Relaxed structures: amorphous La0.6Si0.4O1.24N0.31 on 4H-SiC

The learned potential PET-MAD made the insulator by melting and quenching. DFT then relaxed each cell, the stacks only partly.

A periodic stack with two interfaces, and hydrogen caps where the channel is cut (C120H24La21N13O52Si134), relaxed in r2SCAN:
364
Lattice="9.2284 5.328 0 -9.2284 5.328 0 0 0 45.0516" pbc="T T T"
Si -0.011 0.027 0.089
Si -1.539 8.012 0.141
Si 1.493 8.03 0.062
Si 4.645 2.685 0.199
C -1.536 4.441 0.539
C -3.086 1.791 0.561
C -0.005 1.795 0.598
C -4.613 4.423 0.567
C 1.513 4.432 0.598
C -7.675 4.476 0.617
C -6.137 7.101 0.626
C 3.026 7.089 0.582
C 4.609 4.469 0.68
C 7.682 4.473 0.692
C -3.059 7.082 0.684
C -0.004 7.119 0.66
Si -3.075 1.781 2.484
Si -0.005 1.785 2.506
Si -7.682 4.447 2.519
Si -4.611 4.435 2.481
Si -1.537 4.436 2.465
Si 1.53 4.438 2.488
Si 7.686 4.45 2.548
Si 4.611 4.453 2.539
Si -6.153 7.1 2.522
Si 0.002 7.099 2.533
Si 3.064 7.099 2.499
Si -3.068 7.09 2.55
C -1.538 0.888 3.142
C 1.538 0.888 3.142
C -6.152 3.552 3.142
C -3.076 3.552 3.142
C 0 3.552 3.142
C 3.076 3.552 3.142
C 6.152 3.552 3.142
C -4.614 6.216 3.142
C -1.538 6.216 3.142
C 1.538 6.216 3.142
C 4.614 6.216 3.142
C 0 8.88 3.142
Si -1.538 0.888 5.036
Si 1.538 0.888 5.036
Si -6.152 3.552 5.036
Si -3.076 3.552 5.036
Si 0 3.552 5.036
Si 3.076 3.552 5.036
Si 6.152 3.552 5.036
Si -4.614 6.216 5.036
Si -1.538 6.216 5.036
Si 1.538 6.216 5.036
Si 4.614 6.216 5.036
Si 0 8.88 5.036
C -3.076 1.776 5.666
C 0 1.776 5.666
C 3.076 1.776 5.666
C -7.69 4.44 5.666
C -4.614 4.44 5.666
C -1.538 4.44 5.666
C 1.538 4.44 5.666
C 4.614 4.44 5.666
C 7.69 4.44 5.666
C -3.076 7.104 5.666
C 0 7.104 5.666
C 3.076 7.104 5.666
Si -3.076 1.776 7.554
Si 0 1.776 7.554
Si 3.076 1.776 7.554
Si -7.69 4.44 7.554
Si -4.614 4.44 7.554
Si -1.538 4.44 7.554
Si 1.538 4.44 7.554
Si 4.614 4.44 7.554
Si 7.69 4.44 7.554
Si -3.076 7.104 7.554
Si 0 7.104 7.554
Si 3.076 7.104 7.554
C 0 0 8.178
C -4.614 2.664 8.178
C -1.538 2.664 8.178
C 1.538 2.664 8.178
C 4.614 2.664 8.178
C -6.152 5.328 8.178
C -3.076 5.328 8.178
C 0 5.328 8.178
C 3.076 5.328 8.178
C 6.152 5.328 8.178
C -1.538 7.992 8.178
C 1.538 7.992 8.178
Si 0 0 10.071
Si -4.614 2.664 10.071
Si -1.538 2.664 10.071
Si 1.538 2.664 10.071
Si 4.614 2.664 10.071
Si -6.152 5.328 10.071
Si -3.076 5.328 10.071
Si 0 5.328 10.071
Si 3.076 5.328 10.071
Si 6.152 5.328 10.071
Si -1.538 7.992 10.071
Si 1.538 7.992 10.071
C -3.076 1.776 10.702
C 0 1.776 10.702
C 3.076 1.776 10.702
C -7.69 4.44 10.702
C -4.614 4.44 10.702
C -1.538 4.44 10.702
C 1.538 4.44 10.702
C 4.614 4.44 10.702
C 7.69 4.44 10.702
C -3.076 7.104 10.702
C 0 7.104 10.702
C 3.076 7.104 10.702
H -3.076 1.776 11.772
H 0 1.776 11.772
H 3.076 1.776 11.772
H -7.69 4.44 11.772
H -4.614 4.44 11.772
H -1.538 4.44 11.772
H 1.538 4.44 11.772
H 4.614 4.44 11.772
H 7.69 4.44 11.772
H -3.076 7.104 11.772
H 0 7.104 11.772
H 3.076 7.104 11.772
H -3.076 1.776 15.632
H 0 1.776 15.632
H 3.076 1.776 15.632
H -7.69 4.44 15.632
H -4.614 4.44 15.632
H -1.538 4.44 15.632
H 1.538 4.44 15.632
H 4.614 4.44 15.632
H 7.69 4.44 15.632
H -3.076 7.104 15.632
H 0 7.104 15.632
H 3.076 7.104 15.632
C -3.076 1.776 16.702
C 0 1.776 16.702
C 3.076 1.776 16.702
C -7.69 4.44 16.702
C -4.614 4.44 16.702
C -1.538 4.44 16.702
C 1.538 4.44 16.702
C 4.614 4.44 16.702
C 7.69 4.44 16.702
C -3.076 7.104 16.702
C 0 7.104 16.702
C 3.076 7.104 16.702
Si 0 0 17.333
Si -4.614 2.664 17.333
Si -1.538 2.664 17.333
Si 1.538 2.664 17.333
Si 4.614 2.664 17.333
Si -6.152 5.328 17.333
Si -3.076 5.328 17.333
Si 0 5.328 17.333
Si 3.076 5.328 17.333
Si 6.152 5.328 17.333
Si -1.538 7.992 17.333
Si 1.538 7.992 17.333
C 0 0 19.227
C -4.614 2.664 19.227
C -1.538 2.664 19.227
C 1.538 2.664 19.227
C 4.614 2.664 19.227
C -6.152 5.328 19.227
C -3.076 5.328 19.227
C 0 5.328 19.227
C 3.076 5.328 19.227
C 6.152 5.328 19.227
C -1.538 7.992 19.227
C 1.538 7.992 19.227
Si -3.076 1.776 19.85
Si 0 1.776 19.85
Si 3.076 1.776 19.85
Si -7.69 4.44 19.85
Si -4.614 4.44 19.85
Si -1.538 4.44 19.85
Si 1.538 4.44 19.85
Si 4.614 4.44 19.85
Si 7.69 4.44 19.85
Si -3.076 7.104 19.85
Si 0 7.104 19.85
Si 3.076 7.104 19.85
C -3.076 1.776 21.738
C 0 1.776 21.738
C 3.076 1.776 21.738
C -7.69 4.44 21.738
C -4.614 4.44 21.738
C -1.538 4.44 21.738
C 1.538 4.44 21.738
C 4.614 4.44 21.738
C 7.69 4.44 21.738
C -3.076 7.104 21.738
C 0 7.104 21.738
C 3.076 7.104 21.738
Si -1.538 0.888 22.369
Si 1.538 0.888 22.369
Si -6.152 3.552 22.369
Si -3.076 3.552 22.369
Si 0 3.552 22.369
Si 3.076 3.552 22.369
Si 6.152 3.552 22.369
Si -4.614 6.216 22.369
Si -1.538 6.216 22.369
Si 1.538 6.216 22.369
Si 4.614 6.216 22.369
Si 0 8.88 22.369
C -1.538 0.888 24.262
C 1.538 0.888 24.262
C -6.152 3.552 24.262
C -3.076 3.552 24.262
C 0 3.552 24.262
C 3.076 3.552 24.262
C 6.152 3.552 24.262
C -4.614 6.216 24.262
C -1.538 6.216 24.262
C 1.538 6.216 24.262
C 4.614 6.216 24.262
C 0 8.88 24.262
Si -3.076 1.776 24.877
Si -0.003 1.774 24.907
Si 3.084 1.78 24.865
Si -7.69 4.439 24.9
Si -4.619 4.434 24.893
Si -1.531 4.437 24.912
Si 1.537 4.44 24.875
Si 4.625 4.434 24.885
Si -3.076 7.094 24.892
Si -0.006 7.106 24.906
Si 3.072 7.104 24.897
Si -1.541 9.765 24.914
C 3.1 1.79 26.733
C 1.552 4.439 26.743
C 6.148 7.103 26.732
C 0.004 1.769 26.811
C -7.688 4.444 26.8
C -4.636 4.419 26.798
C -1.509 4.429 26.808
C 4.652 4.42 26.768
C -3.081 7.056 26.781
C -0.017 7.112 26.816
C 3.059 7.093 26.795
C -1.546 9.752 26.835
Si 1.552 2.674 27.329
Si -3.075 5.26 27.439
Si 0.043 5.326 27.418
Si 3.111 5.289 27.362
Si -6.159 5.356 27.35
Si 6.149 5.354 27.407
Si -4.576 7.981 27.398
Si -1.587 7.954 27.414
Si 1.52 8.001 27.441
Si 4.61 7.958 27.372
Si -1.55 2.644 27.457
Si 0.002 10.651 27.466
O 1.783 2.657 28.967
O -3.121 5.113 29.047
O 3.212 5.212 28.966
O -6.166 5.636 29.026
N -1.732 2.572 29.148
O 0.21 5.347 29.055
O 6.097 5.561 29.057
O 4.713 7.839 29.052
O -1.818 7.876 29.104
O 1.464 8.015 29.084
O 0.011 10.573 29.083
N -4.6 7.845 29.181
Si 3.059 1.909 29.634
Si 6.13 7.081 29.731
Si -3.148 7.718 30.145
La -1.249 4.412 30.546
La 2.139 6.249 30.456
La -0.132 9.163 30.721
La -4.869 4.495 30.828
O -3.163 6.411 31.139
O 2.829 1.779 31.191
O -2.705 8.838 31.276
N 5.819 7.234 31.385
O 2.279 8.47 31.732
O -0.246 6.632 31.894
O 1.136 4.427 32.117
O -0.973 2.77 32.434
Si -2.571 2.614 32.737
O 9.087 5.278 32.702
La 1.306 1.869 32.899
O -5.684 5.314 32.907
N -3.207 4.23 32.966
La 5.659 4.859 33.036
Si 0.596 5.699 32.966
O 2.041 6.466 33.327
Si 2.241 8.147 33.343
La -2.336 6.817 33.353
Si -4.64 4.517 33.822
N 6.347 6.963 34.111
N 3.745 8.362 34.224
Si -0.332 9.81 34.169
O -0.262 5.557 34.308
O -4.357 8.032 34.294
N 1.042 8.799 34.289
N -1.865 9.078 34.281
Si 4.852 7.194 34.918
O 2.502 1.549 35.063
O 4.191 5.711 35.056
O -4.388 5.516 35.167
O -0.091 0.226 35.431
Si -5.144 7.078 35.357
La 1.759 5.636 35.98
La -7.084 4.511 36.162
La -1.471 2.073 36.333
O -3.958 2.576 36.303
La 6.205 3.87 36.568
O 0.831 3.698 36.823
N -4.784 7.458 36.972
O 1.794 7.607 37.205
O 6.638 5.858 37.572
O 3.289 5.063 37.793
O -1.847 7.566 37.929
O -5.296 4.262 38.004
La -3.408 5.783 37.971
O -2.251 3.543 38.11
La 2.424 3.017 38.224
La 4.395 7.067 38.255
O -7.718 4.931 38.595
La 0.315 8.069 38.956
Si -6.293 4.503 39.305
Si -2.174 3.252 39.679
O -5.544 5.768 40.105
O -0.794 2.583 40.199
N 2.895 8.411 40.25
O -3.323 2.22 40.286
O -2.538 4.699 40.381
O 0.428 6.267 40.462
O 2.328 3.495 40.608
O -0.339 9.139 41.262
O -3.318 8.393 41.362
La 7.436 6.168 41.649
La -1.575 6.464 41.694
La -4.532 4.051 41.843
La 2.301 6.599 41.837
La 3.472 2.069 41.87
La 0.397 3.753 41.899
Si -0.112 9.029 42.838
Si 6.136 3.57 42.872
N 0.007 5.571 43.237
O -1.466 2.544 43.273
N 6.15 5.183 43.306
O -6.027 5.39 43.327
O -3.102 5.407 43.325
O 1.637 2.536 43.399
O 3.051 5.143 43.391
O 4.389 7.817 43.373
N -1.546 8.225 43.446
O 1.227 8.234 43.403
O -0.054 10.553 43.445
O -4.329 8.09 43.615
Si -1.54 2.664 44.938
Si -0.003 5.372 44.926
Si 1.558 2.657 45.039
Si -6.119 5.341 44.965
Si -3.074 5.329 44.976
Si 3.055 5.276 45.007
Si 6.135 5.341 45.037
Si 4.565 7.953 44.999

A periodic stack with two interfaces, and hydrogen caps where the channel is cut (C120H24La21N13O52Si134), relaxed in r2SCAN:
364
Lattice="9.2284 5.328 0 -9.2284 5.328 0 0 0 44.9121" pbc="T T T"
Si -4.615 2.702 0.018
Si 4.604 2.694 0.005
Si 1.537 8.006 0.047
Si 0.015 0.008 0.06
Si 1.568 2.679 0.117
Si -6.122 5.335 0.122
Si 3.078 5.337 0.133
C -3.076 1.779 0.6
C 0.015 1.784 0.619
C -1.541 4.439 0.612
C -3.082 7.128 0.586
C 0.005 7.099 0.59
C 3.067 7.12 0.638
C -1.528 9.77 0.581
C -7.685 4.443 0.686
C 1.537 4.448 0.689
C -4.6 4.455 0.673
C 4.632 4.455 0.653
C -6.13 7.11 0.674
Si -3.075 1.776 2.492
Si -0.001 1.778 2.518
Si -4.606 4.442 2.533
Si -1.541 4.437 2.494
Si 1.533 4.442 2.546
Si 4.624 4.441 2.526
Si 7.689 4.439 2.493
Si -6.143 7.104 2.545
Si -3.078 7.11 2.49
Si -0.001 7.101 2.496
Si 3.073 7.106 2.53
Si 1.536 9.765 2.551
C -1.538 0.888 3.142
C 1.538 0.888 3.142
C -6.152 3.552 3.142
C -3.076 3.552 3.142
C 0 3.552 3.142
C 3.076 3.552 3.142
C 6.152 3.552 3.142
C -4.614 6.216 3.142
C -1.538 6.216 3.142
C 1.538 6.216 3.142
C 4.614 6.216 3.142
C 0 8.88 3.142
Si -1.538 0.888 5.036
Si 1.538 0.888 5.036
Si -6.152 3.552 5.036
Si -3.076 3.552 5.036
Si 0 3.552 5.036
Si 3.076 3.552 5.036
Si 6.152 3.552 5.036
Si -4.614 6.216 5.036
Si -1.538 6.216 5.036
Si 1.538 6.216 5.036
Si 4.614 6.216 5.036
Si 0 8.88 5.036
C -3.076 1.776 5.666
C 0 1.776 5.666
C 3.076 1.776 5.666
C -7.69 4.44 5.666
C -4.614 4.44 5.666
C -1.538 4.44 5.666
C 1.538 4.44 5.666
C 4.614 4.44 5.666
C 7.69 4.44 5.666
C -3.076 7.104 5.666
C 0 7.104 5.666
C 3.076 7.104 5.666
Si -3.076 1.776 7.554
Si 0 1.776 7.554
Si 3.076 1.776 7.554
Si -7.69 4.44 7.554
Si -4.614 4.44 7.554
Si -1.538 4.44 7.554
Si 1.538 4.44 7.554
Si 4.614 4.44 7.554
Si 7.69 4.44 7.554
Si -3.076 7.104 7.554
Si 0 7.104 7.554
Si 3.076 7.104 7.554
C 0 0 8.178
C -4.614 2.664 8.178
C -1.538 2.664 8.178
C 1.538 2.664 8.178
C 4.614 2.664 8.178
C -6.152 5.328 8.178
C -3.076 5.328 8.178
C 0 5.328 8.178
C 3.076 5.328 8.178
C 6.152 5.328 8.178
C -1.538 7.992 8.178
C 1.538 7.992 8.178
Si 0 0 10.071
Si -4.614 2.664 10.071
Si -1.538 2.664 10.071
Si 1.538 2.664 10.071
Si 4.614 2.664 10.071
Si -6.152 5.328 10.071
Si -3.076 5.328 10.071
Si 0 5.328 10.071
Si 3.076 5.328 10.071
Si 6.152 5.328 10.071
Si -1.538 7.992 10.071
Si 1.538 7.992 10.071
C -3.076 1.776 10.702
C 0 1.776 10.702
C 3.076 1.776 10.702
C -7.69 4.44 10.702
C -4.614 4.44 10.702
C -1.538 4.44 10.702
C 1.538 4.44 10.702
C 4.614 4.44 10.702
C 7.69 4.44 10.702
C -3.076 7.104 10.702
C 0 7.104 10.702
C 3.076 7.104 10.702
H -3.076 1.776 11.772
H 0 1.776 11.772
H 3.076 1.776 11.772
H -7.69 4.44 11.772
H -4.614 4.44 11.772
H -1.538 4.44 11.772
H 1.538 4.44 11.772
H 4.614 4.44 11.772
H 7.69 4.44 11.772
H -3.076 7.104 11.772
H 0 7.104 11.772
H 3.076 7.104 11.772
H -3.076 1.776 15.632
H 0 1.776 15.632
H 3.076 1.776 15.632
H -7.69 4.44 15.632
H -4.614 4.44 15.632
H -1.538 4.44 15.632
H 1.538 4.44 15.632
H 4.614 4.44 15.632
H 7.69 4.44 15.632
H -3.076 7.104 15.632
H 0 7.104 15.632
H 3.076 7.104 15.632
C -3.076 1.776 16.702
C 0 1.776 16.702
C 3.076 1.776 16.702
C -7.69 4.44 16.702
C -4.614 4.44 16.702
C -1.538 4.44 16.702
C 1.538 4.44 16.702
C 4.614 4.44 16.702
C 7.69 4.44 16.702
C -3.076 7.104 16.702
C 0 7.104 16.702
C 3.076 7.104 16.702
Si 0 0 17.333
Si -4.614 2.664 17.333
Si -1.538 2.664 17.333
Si 1.538 2.664 17.333
Si 4.614 2.664 17.333
Si -6.152 5.328 17.333
Si -3.076 5.328 17.333
Si 0 5.328 17.333
Si 3.076 5.328 17.333
Si 6.152 5.328 17.333
Si -1.538 7.992 17.333
Si 1.538 7.992 17.333
C 0 0 19.227
C -4.614 2.664 19.227
C -1.538 2.664 19.227
C 1.538 2.664 19.227
C 4.614 2.664 19.227
C -6.152 5.328 19.227
C -3.076 5.328 19.227
C 0 5.328 19.227
C 3.076 5.328 19.227
C 6.152 5.328 19.227
C -1.538 7.992 19.227
C 1.538 7.992 19.227
Si -3.076 1.776 19.85
Si 0 1.776 19.85
Si 3.076 1.776 19.85
Si -7.69 4.44 19.85
Si -4.614 4.44 19.85
Si -1.538 4.44 19.85
Si 1.538 4.44 19.85
Si 4.614 4.44 19.85
Si 7.69 4.44 19.85
Si -3.076 7.104 19.85
Si 0 7.104 19.85
Si 3.076 7.104 19.85
C -3.076 1.776 21.738
C 0 1.776 21.738
C 3.076 1.776 21.738
C -7.69 4.44 21.738
C -4.614 4.44 21.738
C -1.538 4.44 21.738
C 1.538 4.44 21.738
C 4.614 4.44 21.738
C 7.69 4.44 21.738
C -3.076 7.104 21.738
C 0 7.104 21.738
C 3.076 7.104 21.738
Si -1.538 0.888 22.369
Si 1.538 0.888 22.369
Si -6.152 3.552 22.369
Si -3.076 3.552 22.369
Si 0 3.552 22.369
Si 3.076 3.552 22.369
Si 6.152 3.552 22.369
Si -4.614 6.216 22.369
Si -1.538 6.216 22.369
Si 1.538 6.216 22.369
Si 4.614 6.216 22.369
Si 0 8.88 22.369
C -1.538 0.888 24.262
C 1.538 0.888 24.262
C -6.152 3.552 24.262
C -3.076 3.552 24.262
C 0 3.552 24.262
C 3.076 3.552 24.262
C 6.152 3.552 24.262
C -4.614 6.216 24.262
C -1.538 6.216 24.262
C 1.538 6.216 24.262
C 4.614 6.216 24.262
C 0 8.88 24.262
Si 0.007 1.774 24.887
Si -7.692 4.442 24.872
Si -4.608 4.439 24.887
Si -1.54 4.441 24.871
Si 1.537 4.434 24.902
Si 4.605 4.444 24.881
Si 7.691 4.441 24.888
Si -6.15 7.098 24.852
Si -3.075 7.096 24.871
Si -0.003 7.096 24.909
Si 3.078 7.101 24.887
Si 6.138 7.099 24.903
C -1.546 4.427 26.724
C -6.147 7.08 26.716
C -3.078 7.09 26.732
C 1.525 9.772 26.734
C 0.013 1.766 26.789
C -4.599 4.439 26.755
C 1.535 4.414 26.807
C 4.578 4.443 26.752
C 7.689 4.442 26.767
C 3.066 7.096 26.755
C 6.117 7.083 26.847
C -0.011 7.078 26.87
Si -1.544 2.65 27.297
Si -6.144 5.303 27.328
Si -4.618 7.979 27.283
Si 1.549 8.009 27.339
Si 1.579 2.631 27.371
Si -0.014 5.256 27.424
Si 6.118 5.281 27.387
Si -1.578 7.992 27.362
Si 4.562 8.018 27.422
Si 0.002 10.645 27.442
Si -3.067 5.328 27.467
Si 3.045 5.34 27.47
O 1.865 2.422 29.031
O -1.523 2.772 28.952
O -4.929 2.862 29.049
O 6.018 4.998 29.02
N -4.62 7.914 29.031
O -1.816 8.12 29.014
O 1.679 8.22 28.976
O 0.011 0.023 29.061
O -0.142 4.994 29.083
N -6.109 5.337 29.085
O 2.915 5.416 29.071
N -2.877 5.282 29.151
Si 5.973 3.475 29.616
Si -1.617 4.321 29.598
Si -5.957 6.979 29.595
Si -6.201 3.681 29.734
La -0.074 1.86 30.722
La -0.037 8.945 30.879
La 2.123 5.958 31.114
O -1.541 3.943 31.172
O -6.024 7.05 31.212
O -2.981 8.68 31.164
N 2.562 8.702 31.288
O 8.22 5.502 31.682
La -2.5 6.336 31.719
O -0.013 6.801 31.808
O 3.636 4.334 32.147
O 1.278 3.277 32.151
Si 2.866 2.93 32.336
O -3.894 5.107 33.027
La 6.305 4.758 33.2
La -6.179 4.475 33.292
La -2.534 3.191 33.429
O -2.299 7.714 33.546
O 5.18 6.837 33.632
O 3.024 2.116 33.722
O 0.719 10.03 34.021
O -0.833 4.531 34.083
O -1.188 1.284 34.318
La -0.282 6.777 34.533
O 2.272 7.688 34.464
La 0.896 3.099 34.771
O 4.935 4.17 34.949
Si -0.215 0.2 35.126
La -4.107 7.14 35.099
La 3.814 6.118 35.375
O -5.196 4.846 35.688
O 1.451 5.22 35.732
N 0.877 1.204 36.058
O -1.977 6.498 36.061
La 1.855 9.146 36.26
N -0.818 9.733 36.317
Si 1.375 5.542 37.358
O 3.924 7.751 37.403
O -4.28 7.163 37.493
N 0.856 7.161 37.598
La -4.179 4.689 37.691
O 0.258 4.432 37.896
N 2.953 5.227 37.939
La -1.808 7.758 37.864
La -0.248 0.836 37.984
N -1.879 2.826 38.346
Si 3.73 6.603 38.585
N 1.663 9.628 38.655
Si -1.072 4.246 38.839
O -2.147 5.479 38.801
Si 1.19 8.023 39.08
La 3.778 3.074 39.166
N 5.205 6.237 39.331
O 1.593 1.506 39.601
Si -2.741 2.019 39.58
O 2.622 7.264 39.748
Si -6.952 5.36 39.806
O -5.334 5.554 39.83
N -0.104 7.855 40.159
O -3.292 7.997 40.233
O -1.617 1.062 40.416
O -0.551 4.337 40.412
O -3.363 3.162 40.605
N 2.659 4.019 41.097
O -7.552 4.78 41.232
La -3.243 5.56 41.151
La 0.95 6.055 41.419
La -1.756 9.224 41.405
La 0.072 2.419 41.621
La 4.774 6.575 41.826
Si 3.025 3.67 42.652
Si -7.565 4.516 42.792
O 6.137 5.279 43.213
O -1.503 7.943 43.214
O -1.434 2.55 43.255
O -4.752 2.76 43.331
O 4.34 2.865 43.263
O 0.076 5.217 43.277
O -8.97 5.263 43.283
O -3.159 5.363 43.295
O 1.569 8.261 43.257
O 1.763 2.799 43.372
O 3.066 5.216 43.373
O -6.277 5.282 43.387
Si -1.533 7.977 44.831
Si -1.54 2.667 44.857
Si -3.077 5.336 44.892
Si -0.003 5.303 44.888
Si 6.16 5.334 44.852
